Relaxed surfaces of Li7Nb9O18 (Cm)

Miller indices refer to the conventional cell with roughly a = 5.1 Å, b = 8.8 Å, c = 15.8 Å, beta = 94.3°. A slab's termination, or an adsorbate's site, needn't be the most stable one. Unless it was free, the lattice is the bulk crystal's, which may come from another functional.

A (10-1) slab (35 Li, 45 Nb and 90 O atoms), relaxed in r2SCAN with the first 81 atoms held:
170
Lattice="8.7674 0 0 0 16.273 0 0 0 29.1602" pbc="T T F"
Nb 1.48 3.347 11.901
Nb 7.287 3.347 11.901
Nb 4.384 3.41 11.929
Nb 0 14.105 11.923
Nb 2.886 14.087 11.867
Nb 5.881 14.087 11.867
Li 4.384 0.527 11.954
Li 0 6.07 12.108
Li 2.913 6.086 12.121
Li 5.855 6.086 12.121
Nb 1.461 8.832 12.311
Nb 4.384 8.832 12.311
Nb 7.307 8.832 12.311
O 0 10.305 12.819
O 2.922 10.305 12.818
O 5.846 10.305 12.818
O 1.465 5.052 13.227
O 7.303 5.052 13.227
O 2.967 15.654 13.213
O 5.801 15.654 13.213
O 4.384 5.068 13.253
Li 1.46 11.775 13.325
Li 4.384 11.794 13.321
Li 7.307 11.775 13.325
O 0 15.68 13.291
O 0 7.762 13.443
O 2.922 7.763 13.443
O 5.846 7.763 13.443
O 1.408 2.602 13.841
O 4.384 2.624 13.825
O 7.359 2.602 13.841
O 2.935 13.208 13.836
O 5.832 13.208 13.836
O 0 13.215 13.854
Nb 1.498 14.691 14.327
Nb 7.27 14.691 14.327
Li 0 1.131 14.414
Nb 0 4.015 14.389
Nb 2.903 3.951 14.362
Nb 5.864 3.951 14.362
Nb 4.384 14.71 14.383
Li 1.471 6.69 14.581
Li 4.384 6.674 14.568
Li 7.296 6.69 14.581
Nb 0 9.436 14.771
Nb 2.923 9.436 14.771
Nb 5.844 9.436 14.771
O 1.462 10.909 15.278
O 4.384 10.91 15.28
O 7.306 10.909 15.278
O 0 5.672 15.713
O 2.919 5.656 15.687
O 5.848 5.656 15.687
O 1.417 16.259 15.674
O 7.35 16.259 15.674
O 4.384 0.012 15.751
Li 0 12.398 15.782
Li 2.923 12.379 15.786
Li 5.844 12.379 15.786
O 1.462 8.367 15.903
O 4.384 8.367 15.904
O 7.305 8.367 15.903
O 0 3.229 16.285
O 2.976 3.207 16.301
O 5.792 3.207 16.301
O 1.448 13.812 16.296
O 4.384 13.82 16.314
O 7.319 13.812 16.296
Nb 1.48 4.556 16.822
Nb 4.384 4.619 16.85
Nb 7.287 4.556 16.822
Nb 0 15.314 16.844
Nb 2.886 15.296 16.787
Nb 5.881 15.296 16.787
Li 4.384 1.736 16.875
Li 0 7.279 17.028
Li 2.913 7.295 17.042
Li 5.855 7.295 17.042
Nb 1.461 10.041 17.231
Nb 4.384 10.041 17.231
Nb 7.307 10.041 17.231
Nb 1.462 7.666 7.517
Nb 4.384 7.663 7.516
Nb 7.306 7.666 7.517
O 0 9.111 7.912
O 2.924 9.107 7.911
O 5.843 9.107 7.911
O 2.928 14.397 8.338
O 5.839 14.397 8.338
O 0 6.57 8.537
O 2.922 6.569 8.537
O 5.845 6.569 8.537
O 0 14.554 8.545
Li 1.447 10.743 8.577
Li 4.384 10.712 8.584
Li 7.321 10.743 8.577
O 0 12.088 8.98
O 2.927 12.003 9.06
O 5.841 12.003 9.06
Nb 1.534 13.585 9.268
Nb 7.233 13.585 9.268
Nb 4.384 13.488 9.401
Li 1.454 5.439 9.879
Li 4.384 5.448 9.871
Li 7.313 5.439 9.879
Nb 0 8.247 9.873
Nb 2.922 8.245 9.873
Nb 5.845 8.245 9.873
O 1.459 9.699 10.371
O 4.384 9.693 10.373
O 7.308 9.699 10.371
Li 0 0.344 10.718
Li 0 11.289 10.831
O 1.381 15.063 10.76
O 4.384 15.066 10.79
O 7.387 15.063 10.76
O 0 4.505 10.912
O 2.909 4.538 10.919
O 5.859 4.538 10.919
Li 2.912 11.245 10.878
Li 5.855 11.245 10.878
O 1.459 7.181 10.983
O 4.384 7.18 10.983
O 7.308 7.181 10.983
O 4.384 12.625 11.383
O 1.412 12.651 11.353
O 7.355 12.651 11.353
O 0 2.069 11.47
O 2.956 2.098 11.506
O 5.811 2.098 11.506
O 0 11.489 17.639
O 2.923 11.488 17.635
O 5.845 11.488 17.635
Li 0 2.459 18.132
Li 1.47 12.827 18.072
Li 4.384 12.834 18.062
Li 7.298 12.827 18.072
O 1.469 6.241 18.154
O 7.298 6.241 18.154
O 4.384 6.26 18.185
O 2.951 0.585 18.27
O 5.816 0.585 18.27
O 0 8.938 18.255
O 2.921 8.942 18.259
O 5.846 8.942 18.259
O 0 0.628 18.403
O 1.42 3.772 18.778
O 4.384 3.816 18.777
O 7.348 3.772 18.778
O 2.909 14.343 18.763
O 5.858 14.343 18.763
O 0 14.399 18.834
Nb 4.384 15.749 19.211
Nb 1.514 15.783 19.213
Nb 7.254 15.783 19.213
Nb 0 5.196 19.277
Nb 2.914 5.155 19.281
Nb 5.854 5.155 19.281
Li 1.464 7.959 19.261
Li 4.384 7.956 19.265
Li 7.303 7.959 19.261
O 2.922 6.937 20.595
O 5.845 6.937 20.595
O 0 6.958 20.595
O 2.917 4.545 21.383
O 5.851 4.545 21.383
O 0 4.551 21.358
Nb 1.455 5.902 21.63
Nb 4.384 5.887 21.62
Nb 7.312 5.902 21.63

A (20-1) slab (35 Li, 45 Nb and 90 O atoms), relaxed in r2SCAN with the first 74 atoms held:
170
Lattice="8.7674 0 0 -4.3837 15.8604 0 0 0 28.7078" pbc="T T F"
Li -1.471 5.417 11.825
Li 1.471 5.417 11.825
Li 4.384 5.403 11.81
O -2.967 14.484 11.864
O 0 14.498 11.945
O 2.967 14.484 11.864
O -2.935 11.971 12.1
O 0 11.975 12.119
O 2.935 11.971 12.1
Nb 0 8.1 12.439
Nb 2.923 8.1 12.439
Nb 5.844 8.1 12.439
O 0 4.236 12.785
O 2.919 4.224 12.757
O 5.848 4.224 12.757
Nb -1.498 13.361 12.815
Nb 1.498 13.361 12.815
Nb 4.384 13.37 12.874
O 0 1.733 12.971
O 2.976 1.709 12.984
O 5.792 1.709 12.984
O -1.462 9.477 13.168
O 1.462 9.477 13.168
O 4.384 9.477 13.17
Li 4.384 0.166 13.322
O -1.462 6.868 13.391
O 1.462 6.868 13.391
O 4.384 6.868 13.392
Nb 1.48 2.961 13.708
Nb 4.384 3.019 13.745
Nb 7.287 2.961 13.708
Li -2.923 10.85 13.898
Li 0 10.87 13.897
Li 2.923 10.85 13.898
Li 0 5.619 14.334
Li 2.913 5.632 14.35
Li 5.855 5.632 14.35
O -1.417 14.7 14.389
O 1.417 14.7 14.389
O 4.384 14.714 14.47
O -1.448 12.187 14.624
O 1.448 12.187 14.624
O 4.384 12.191 14.643
Nb -1.461 8.316 14.963
Nb 1.461 8.316 14.963
Nb 4.384 8.316 14.963
O 1.465 4.44 15.282
O 7.303 4.44 15.282
O 4.384 4.451 15.31
Nb -2.886 13.576 15.34
Nb 2.886 13.576 15.34
Nb 0 13.585 15.398
O 1.408 1.924 15.508
O 4.384 1.949 15.496
O 7.359 1.924 15.508
O 0 9.693 15.694
O 2.922 9.692 15.692
O 5.846 9.692 15.692
Li 0 0.382 15.847
O 0 7.084 15.916
O 2.922 7.084 15.916
O 5.846 7.084 15.916
Nb 2.903 3.176 16.232
Nb 5.864 3.176 16.232
Nb 0 3.235 16.269
Li -1.46 11.066 16.422
Li 1.46 11.066 16.422
Li 4.384 11.085 16.421
Li -1.471 5.848 16.874
Li 1.471 5.848 16.874
Li 4.384 5.834 16.858
O -2.967 14.916 16.913
O 2.967 14.916 16.913
O 0 14.929 16.994
Nb 0 7.693 7.516
Nb 2.922 7.69 7.52
Nb 5.845 7.69 7.52
O -1.461 9.052 8.135
O 1.461 9.052 8.135
O 4.384 9.054 8.136
O 4.384 6.447 8.357
O -1.458 6.451 8.351
O 1.458 6.451 8.351
Li 0 10.532 9.057
Li 2.934 10.559 9.054
Li 5.833 10.559 9.054
O -1.455 14.198 9.379
O 1.455 14.198 9.379
Li 0 5.15 9.472
Li 2.949 5.106 9.51
Li 5.819 5.106 9.51
O 4.384 14.352 9.648
O -1.449 11.722 9.724
O 1.449 11.722 9.724
O 4.384 11.835 9.663
Nb -1.462 7.894 9.939
Nb 1.462 7.894 9.939
Nb 4.384 7.895 9.94
Nb -2.834 13.244 10.185
Nb 2.834 13.244 10.185
Nb 0 13.145 10.296
O 4.384 3.985 10.359
O 1.47 4.073 10.353
O 7.297 4.073 10.353
O 1.405 1.552 10.52
O 7.363 1.552 10.52
O 4.384 1.526 10.713
O 0 9.245 10.657
O 2.925 9.251 10.654
O 5.842 9.251 10.654
Li 0 0.015 10.892
O 0 6.671 10.871
O 2.926 6.67 10.871
O 5.842 6.67 10.871
Nb 2.851 2.655 11.105
Nb 5.916 2.655 11.105
Nb 0 2.834 11.185
Li -1.468 10.702 11.411
Li 1.468 10.702 11.411
Li 4.384 10.752 11.374
O -2.921 12.393 17.136
O 2.921 12.393 17.136
O 0 12.418 17.163
Li 4.384 0.879 17.279
Nb 0 8.527 17.483
Nb 2.923 8.527 17.483
Nb 5.844 8.527 17.483
O 0 4.668 17.83
O 2.927 4.651 17.799
O 5.84 4.651 17.799
Nb -1.482 13.775 17.877
Nb 1.482 13.775 17.877
Nb 4.384 13.758 17.858
O 2.956 2.117 18.035
O 5.811 2.117 18.035
O 0 2.134 18.091
O -1.46 9.894 18.105
O 1.46 9.894 18.105
O 4.384 9.895 18.107
O -1.463 7.285 18.332
O 1.463 7.285 18.332
O 4.384 7.283 18.332
Nb 1.482 3.43 18.749
Nb 7.286 3.43 18.749
Li -2.918 11.133 18.743
Li 0 11.143 18.745
Li 2.918 11.133 18.743
Nb 4.384 3.427 18.757
Li 0 6.166 19.175
Li 2.922 6.162 19.182
Li 5.845 6.162 19.182
O -1.47 15.029 19.631
O 1.47 15.029 19.631
Li 0 1.074 19.718
O -1.464 12.496 19.66
O 1.464 12.496 19.66
O 4.384 12.523 19.7
O 4.384 15.065 19.736
O 1.474 4.947 20.327
O 7.294 4.947 20.327
Nb -2.884 13.816 20.335
Nb 0 13.818 20.337
Nb 2.884 13.816 20.335
O 4.384 4.932 20.356
O 1.409 2.397 20.65
O 4.384 2.425 20.696
O 7.358 2.397 20.65
Nb 2.916 3.713 21.182
Nb 5.851 3.713 21.182
Nb 0 3.764 21.189

A (201) slab (35 Li, 45 Nb and 90 O atoms), relaxed in r2SCAN with the first 80 atoms held:
170
Lattice="8.7674 0 0 4.3837 16.2341 0 0 0 29.1633" pbc="T T F"
Nb 2.903 2.548 11.93
Nb 5.864 2.548 11.93
Nb 4.384 13.281 11.909
Nb 7.27 13.29 11.85
Nb 10.265 13.29 11.85
Nb 8.767 2.592 11.984
Li 2.923 10.568 12.098
Li 5.844 10.568 12.098
Li 8.767 10.586 12.103
Nb 4.384 7.827 12.322
Nb 7.307 7.828 12.322
Nb 10.228 7.828 12.322
O 2.922 6.361 12.845
O 5.846 6.361 12.845
O 8.767 6.36 12.845
O 4.384 11.61 13.224
O 7.319 11.612 13.204
O 10.216 11.612 13.204
Li 8.767 15.666 13.161
O 2.976 1.003 13.319
O 5.792 1.003 13.319
O 8.767 1.03 13.315
Li 1.471 4.888 13.371
Li 4.384 4.88 13.352
Li 7.296 4.888 13.371
O 2.922 8.909 13.444
O 5.846 8.909 13.444
O 8.767 8.909 13.445
O 4.384 14.062 13.843
O 7.35 14.074 13.762
O 10.185 14.074 13.762
O 2.919 3.464 13.886
O 5.848 3.464 13.886
O 8.767 3.467 13.916
Nb 5.881 12.71 14.316
Nb 11.654 12.71 14.316
Nb 1.48 1.968 14.396
Nb 4.384 2.012 14.45
Nb 7.287 1.968 14.396
Nb 8.767 12.701 14.375
Li 4.384 10.006 14.569
Li 7.307 9.988 14.564
Li 10.228 9.988 14.564
Nb 2.923 7.248 14.789
Nb 5.844 7.248 14.789
Nb 8.767 7.247 14.789
O 4.384 5.78 15.311
O 7.305 5.78 15.311
O 10.229 5.78 15.311
Li 4.384 15.086 15.627
O 5.832 11.032 15.671
O 8.767 11.03 15.69
O 11.703 11.032 15.671
O 1.408 0.423 15.785
O 7.359 0.423 15.785
O 4.384 0.45 15.781
Li 2.913 4.308 15.837
Li 5.855 4.308 15.837
Li 8.767 4.3 15.818
O 4.384 8.329 15.911
O 7.306 8.329 15.91
O 10.229 8.329 15.91
O 5.801 13.494 16.228
O 11.734 13.494 16.228
O 8.767 13.481 16.309
O 1.465 2.884 16.352
O 4.384 2.887 16.383
O 7.303 2.884 16.352
Nb 4.384 12.121 16.841
Nb 7.27 12.13 16.782
Nb 10.265 12.13 16.782
Nb 2.903 1.388 16.863
Nb 5.864 1.388 16.863
Nb 8.767 1.432 16.916
Li 2.923 9.407 17.03
Li 5.844 9.407 17.03
Li 8.767 9.426 17.036
Nb 4.384 6.667 17.255
Nb 7.307 6.668 17.255
Nb 10.228 6.668 17.255
Nb 4.384 8.955 7.518
Nb 7.306 8.95 7.517
Nb 10.229 8.95 7.517
O 2.925 7.514 7.927
O 5.842 7.514 7.927
O 8.767 7.51 7.928
O 2.923 2.257 8.387
O 5.844 2.257 8.387
O 2.92 10.058 8.527
O 5.847 10.058 8.527
O 8.767 10.057 8.527
O 8.767 2.118 8.569
Li 4.384 5.932 8.622
Li 7.321 5.894 8.618
Li 10.214 5.894 8.618
O 8.767 4.558 9.049
O 2.924 4.641 9.114
O 5.844 4.641 9.114
Nb 1.527 3.056 9.321
Nb 7.24 3.056 9.321
Nb 4.384 3.166 9.442
Li 7.308 11.195 9.844
Li 10.227 11.195 9.844
Nb 2.922 8.396 9.881
Nb 5.845 8.396 9.881
Nb 8.767 8.394 9.881
Li 4.384 11.213 9.857
O 7.309 6.947 10.391
O 10.226 6.947 10.391
O 4.384 6.953 10.393
O 1.373 1.628 10.823
O 4.384 1.639 10.816
O 7.395 1.628 10.823
Li 2.907 5.398 10.929
Li 5.86 5.398 10.929
Li 8.767 5.373 10.881
O 5.845 12.113 10.879
O 8.767 12.135 10.884
O 11.69 12.113 10.879
O 4.384 9.469 10.981
O 7.307 9.469 10.98
O 10.228 9.469 10.98
O 1.432 4.016 11.415
O 4.384 4.031 11.443
O 7.335 4.016 11.415
O 5.801 14.569 11.439
O 11.734 14.569 11.439
Li 4.384 16.052 11.393
O 8.767 14.543 11.556
O 2.922 5.224 17.673
O 5.845 5.224 17.673
O 8.767 5.221 17.671
Li 8.767 14.545 17.929
Li 1.476 3.889 18.122
Li 4.384 3.891 18.105
Li 7.291 3.889 18.122
O 7.308 10.45 18.126
O 10.227 10.45 18.126
O 4.384 10.447 18.154
O 2.923 7.773 18.272
O 5.845 7.773 18.272
O 8.767 7.773 18.273
O 4.384 16.1 18.415
O 7.36 16.082 18.43
O 10.175 16.082 18.43
O 7.33 12.916 18.728
O 10.205 12.916 18.728
O 2.906 2.371 18.837
O 5.861 2.371 18.837
O 4.384 12.9 18.827
O 8.767 2.351 18.89
Nb 5.868 11.519 19.248
Nb 8.767 11.536 19.247
Nb 11.667 11.519 19.248
Nb 1.465 0.938 19.295
Nb 7.302 0.938 19.295
Nb 4.384 1.008 19.309
Li 4.384 8.759 19.271
Li 7.305 8.763 19.278
Li 10.23 8.763 19.278
O 2.91 9.791 20.586
O 5.858 9.791 20.586
O 8.767 9.809 20.601
Li 4.384 13.589 20.622
O 5.785 12.282 21.283
O 8.767 12.252 21.302
O 11.75 12.282 21.283
Nb 4.384 10.828 21.615
Nb 7.312 10.891 21.611
Nb 10.223 10.891 21.611

A (13-2) slab (35 Li, 45 Nb and 90 O atoms), relaxed in r2SCAN with the first 59 atoms held:
170
Lattice="8.774 0 0 -1.0209 16.4233 0 0 0 26.8945" pbc="T T F"
O 3.335 1.063 11.363
O 6.224 1.099 11.395
O 0.357 1.088 11.452
O 0.386 6.448 11.641
O 3.311 6.448 11.641
O 6.235 6.449 11.642
Nb 1.849 7.937 12.097
Nb 4.773 7.938 12.097
Nb 7.699 7.937 12.096
Li 0.387 10.684 12.195
Li 3.312 10.703 12.191
Li 6.235 10.684 12.197
Nb 1.814 13.415 12.322
Nb 4.808 13.419 12.319
Nb 7.699 13.398 12.262
Nb 0.407 2.733 12.706
Nb 3.305 2.669 12.684
Nb 6.211 2.678 12.716
O 3.311 14.78 12.737
O 0.342 14.801 12.81
O 6.284 14.808 12.811
O 4.765 4.193 13.147
O 1.863 4.206 13.161
O 7.686 4.194 13.153
Li 7.585 16.365 13.15
O 1.85 9.657 13.365
O 4.776 9.657 13.365
O 7.7 9.657 13.364
O 0.376 12.368 13.482
O 3.313 12.361 13.46
O 6.248 12.37 13.479
Li 0.387 5.648 13.633
Li 3.302 5.631 13.62
Li 6.246 5.643 13.617
O 1.839 1.788 13.831
O 7.724 1.752 13.799
O 4.747 1.778 13.887
O 1.85 7.138 14.078
O 4.775 7.138 14.077
O 7.7 7.138 14.076
Nb 0.389 8.627 14.533
Nb 3.314 8.627 14.532
Nb 6.238 8.627 14.533
Li 1.851 11.374 14.633
Li 4.776 11.373 14.631
Li 7.701 11.392 14.627
Nb 3.315 14.087 14.698
Nb 0.423 14.108 14.755
Nb 6.203 14.104 14.758
Nb 4.797 3.422 15.141
Nb 7.694 3.359 15.12
Nb 1.826 3.368 15.152
O 1.899 15.497 15.247
O 4.731 15.49 15.246
O 7.7 15.47 15.173
Li 4.221 0.631 15.586
O 0.38 4.882 15.583
O 3.301 4.884 15.589
O 6.253 4.896 15.597
Nb 1.86 12.014 7.529
Nb 4.757 12.021 7.532
Nb 7.703 12.03 7.536
O 6.233 13.375 7.744
O 0.391 13.377 7.766
O 3.308 13.377 7.781
Nb 3.299 1.406 7.933
Nb 6.227 1.398 7.94
Nb 0.369 1.468 7.899
O 4.764 2.843 8.237
O 1.851 2.878 8.257
O 7.67 2.877 8.256
O 0.387 11.007 8.576
O 3.312 11.001 8.589
O 6.235 11.016 8.574
O 1.849 8.216 8.695
O 4.774 8.216 8.696
O 7.697 8.218 8.697
O 1.783 0.402 8.906
O 4.746 0.392 8.938
O 7.742 0.405 8.909
Li 0.389 4.436 8.911
Li 3.301 4.426 8.891
Li 6.244 4.429 8.89
O 1.849 5.765 9.309
O 4.773 5.762 9.307
O 7.698 5.765 9.309
Nb 0.386 7.232 9.624
Nb 3.312 7.229 9.623
Nb 6.235 7.229 9.624
Li 1.848 9.872 9.653
Li 4.78 9.875 9.653
Li 7.694 9.882 9.65
Nb 3.311 12.744 9.886
Nb 0.409 12.751 9.867
Nb 6.217 12.771 9.865
Li -0.61 15.901 10.103
Nb 1.847 2.051 10.285
Nb 4.78 2.062 10.277
Nb 7.676 2.062 10.295
O 7.71 14.14 10.31
O 4.742 14.15 10.358
O 1.873 14.157 10.359
O 0.386 3.531 10.726
O 3.306 3.517 10.725
O 6.227 3.537 10.742
O 0.387 8.947 10.943
O 3.311 8.946 10.943
O 6.235 8.946 10.942
Li 3.279 15.707 10.924
O 1.843 11.7 11.029
O 4.786 11.704 11.026
O 7.695 11.706 10.984
Li 1.854 5.02 11.203
Li 4.776 5.014 11.208
Li 7.688 5.014 11.203
O 0.392 10.352 15.82
O 3.314 10.353 15.818
O 6.236 10.353 15.82
O 7.702 13.047 15.895
O 1.893 13.093 15.926
O 4.736 13.089 15.932
Li 1.842 6.261 16.022
Li 4.782 6.279 16.03
Li 7.703 6.231 16.066
O 3.341 2.475 16.285
O 6.291 2.505 16.341
O 0.31 2.506 16.353
O 0.387 7.838 16.493
O 3.315 7.842 16.49
O 6.24 7.839 16.493
Li 0.404 12.094 16.944
Nb 1.853 9.298 16.963
Nb 4.775 9.299 16.963
Nb 7.701 9.297 16.963
Li 3.311 12.138 16.958
Li 6.231 12.09 16.952
Nb 7.702 14.774 17.155
Nb 1.753 14.943 17.234
Nb 4.85 14.91 17.227
O 3.326 16.14 17.348
Li 7.76 1.466 17.456
Nb 3.318 4.098 17.605
Nb 0.476 4.046 17.727
Nb 6.15 4.048 17.725
O 0.356 16.105 17.665
O 6.263 16.114 17.672
O 7.703 5.518 17.946
O 1.861 5.601 17.873
O 4.765 5.606 17.877
O 0.384 13.635 18.218
O 6.247 13.644 18.228
O 3.321 13.768 18.241
Li 0.375 6.879 18.317
Li 3.311 6.893 18.312
Li 6.254 6.88 18.319
O 1.858 11.003 18.331
O 4.772 11.004 18.331
O 7.7 10.992 18.329
O 7.7 3.075 18.5
O 1.851 3.249 18.702
O 4.776 3.255 18.709
O 1.853 8.423 18.92
O 4.776 8.424 18.921
O 7.701 8.418 18.919
Li 1.874 12.829 19.011
Li 4.761 12.825 19.024
Li 7.704 12.793 19.039
Nb 0.391 9.854 19.35
Nb 3.314 9.856 19.352
Nb 6.238 9.854 19.351

A (201) slab (35 Li, 45 Nb and 90 O atoms), relaxed in r2SCAN with the first 55 atoms held:
170
Lattice="8.7674 0 0 4.3837 16.2341 0 0 0 26.9965" pbc="T T F"
O 7.35 14.074 11.52
O 10.185 14.074 11.52
O 2.919 3.464 11.644
O 5.848 3.464 11.644
O 4.384 14.062 11.601
O 8.767 3.467 11.674
Nb 5.881 12.71 12.074
Nb 8.767 12.701 12.133
Nb 11.654 12.71 12.074
Nb 1.48 1.968 12.154
Nb 4.384 2.012 12.208
Nb 7.287 1.968 12.154
Li 4.384 10.006 12.327
Li 7.307 9.988 12.322
Li 10.228 9.988 12.322
Nb 2.923 7.248 12.547
Nb 5.844 7.248 12.547
Nb 8.767 7.247 12.547
O 4.384 5.78 13.069
O 7.305 5.78 13.069
O 10.229 5.78 13.069
O 5.832 11.032 13.429
O 8.767 11.03 13.448
O 11.703 11.032 13.429
Li 4.384 15.086 13.385
O 1.408 0.423 13.543
O 7.359 0.423 13.543
O 4.384 0.45 13.539
Li 2.913 4.308 13.595
Li 5.855 4.308 13.595
Li 8.767 4.3 13.576
O 4.384 8.329 13.669
O 7.306 8.329 13.668
O 10.229 8.329 13.668
O 5.801 13.494 13.986
O 11.734 13.494 13.986
O 1.465 2.884 14.11
O 4.384 2.887 14.141
O 7.303 2.884 14.11
O 8.767 13.481 14.067
Nb 7.27 12.13 14.54
Nb 10.265 12.13 14.54
Nb 2.903 1.388 14.621
Nb 5.864 1.388 14.621
Nb 4.384 12.121 14.599
Nb 8.767 1.432 14.674
Li 2.923 9.407 14.789
Li 5.844 9.407 14.789
Li 8.767 9.426 14.794
Nb 4.384 6.667 15.013
Nb 7.307 6.668 15.013
Nb 10.228 6.668 15.013
O 2.922 5.2 15.535
O 5.846 5.2 15.535
O 8.767 5.2 15.535
Nb 2.921 8.271 7.679
Nb 5.847 8.271 7.679
Nb 8.767 8.279 7.677
Li 4.384 11.217 7.847
Li 7.331 11.255 7.877
Li 10.204 11.255 7.877
O 4.384 6.852 8.171
O 7.31 6.86 8.167
O 10.225 6.86 8.167
O 5.842 12.116 8.622
O 11.693 12.116 8.622
O 8.767 12.24 8.613
O 1.41 1.632 8.68
O 7.358 1.632 8.68
O 4.384 9.453 8.656
O 7.309 9.466 8.655
O 10.225 9.466 8.655
O 4.384 1.562 8.8
Li 2.95 5.323 8.841
Li 5.817 5.323 8.841
Li 8.767 5.377 8.823
O 5.781 14.622 9.117
O 11.754 14.622 9.117
Li 4.384 16.152 9.245
O 4.384 3.99 9.296
O 1.475 4.074 9.312
O 7.292 4.074 9.312
O 8.767 14.647 9.373
Nb 2.857 2.499 9.57
Nb 5.91 2.499 9.57
Nb 7.217 13.439 9.569
Nb 10.318 13.439 9.569
Nb 8.767 2.655 9.695
Nb 4.384 13.264 9.655
Li 2.906 10.603 9.969
Li 5.861 10.603 9.969
Li 8.767 10.655 9.964
Nb 4.384 7.813 10.089
Nb 7.307 7.814 10.089
Nb 10.227 7.814 10.089
O 2.924 6.374 10.622
O 5.843 6.374 10.622
O 8.767 6.376 10.622
O 7.344 11.652 10.941
O 10.19 11.652 10.941
O 3.002 1.044 11.038
O 5.765 1.044 11.038
O 8.767 1.035 11
O 4.384 11.601 10.985
Li 8.767 15.705 10.982
Li 4.384 4.796 11.117
Li 1.488 4.829 11.154
Li 7.279 4.829 11.154
O 2.919 8.916 11.186
O 5.848 8.916 11.186
O 8.767 8.917 11.188
Li 8.767 14.568 15.727
O 4.384 10.47 15.937
O 7.305 10.463 15.903
O 10.23 10.463 15.903
Li 1.472 3.792 16.037
Li 4.384 3.78 16.028
Li 7.295 3.792 16.037
O 7.344 16.077 16.048
O 10.191 16.077 16.048
O 2.923 7.727 16.12
O 5.845 7.727 16.12
O 8.767 7.727 16.121
O 4.384 16.075 16.089
O 4.384 12.919 16.539
O 7.335 12.928 16.48
O 10.2 12.928 16.48
O 2.919 2.324 16.562
O 5.848 2.324 16.562
O 8.767 2.323 16.599
Nb 5.865 11.559 17.019
Nb 8.767 11.558 17.002
Nb 11.67 11.559 17.019
Nb 1.479 0.874 17.1
Nb 4.384 0.891 17.105
Nb 7.288 0.874 17.1
Li 4.384 8.707 17.35
Li 7.307 8.702 17.356
Li 10.228 8.702 17.356
Li 4.384 14.553 17.382
Nb 2.923 6.073 17.515
Nb 5.845 6.073 17.515
Nb 8.767 6.074 17.515
O 1.462 4.625 17.894
O 4.384 4.623 17.894
O 7.306 4.625 17.894
Li 2.916 3.318 18.37
Li 5.851 3.318 18.37
Li 8.767 3.322 18.357
O 4.384 7.1 18.398
O 7.306 7.099 18.4
O 10.229 7.099 18.4
O 2.919 9.862 18.37
O 5.849 9.862 18.37
O 8.767 9.864 18.386
O 5.792 15.553 18.595
O 8.767 15.564 18.607
O 11.743 15.553 18.595
O 1.476 1.824 19.082
O 4.384 1.804 19.105
O 7.292 1.824 19.082
O 8.767 12.247 19.135
O 5.839 12.263 19.09
O 11.696 12.263 19.09
Nb 4.384 10.905 19.386
Nb 7.298 10.917 19.384
Nb 10.237 10.917 19.384
Nb 2.921 0.385 19.496
Nb 5.846 0.385 19.496
Nb 8.767 0.442 19.527
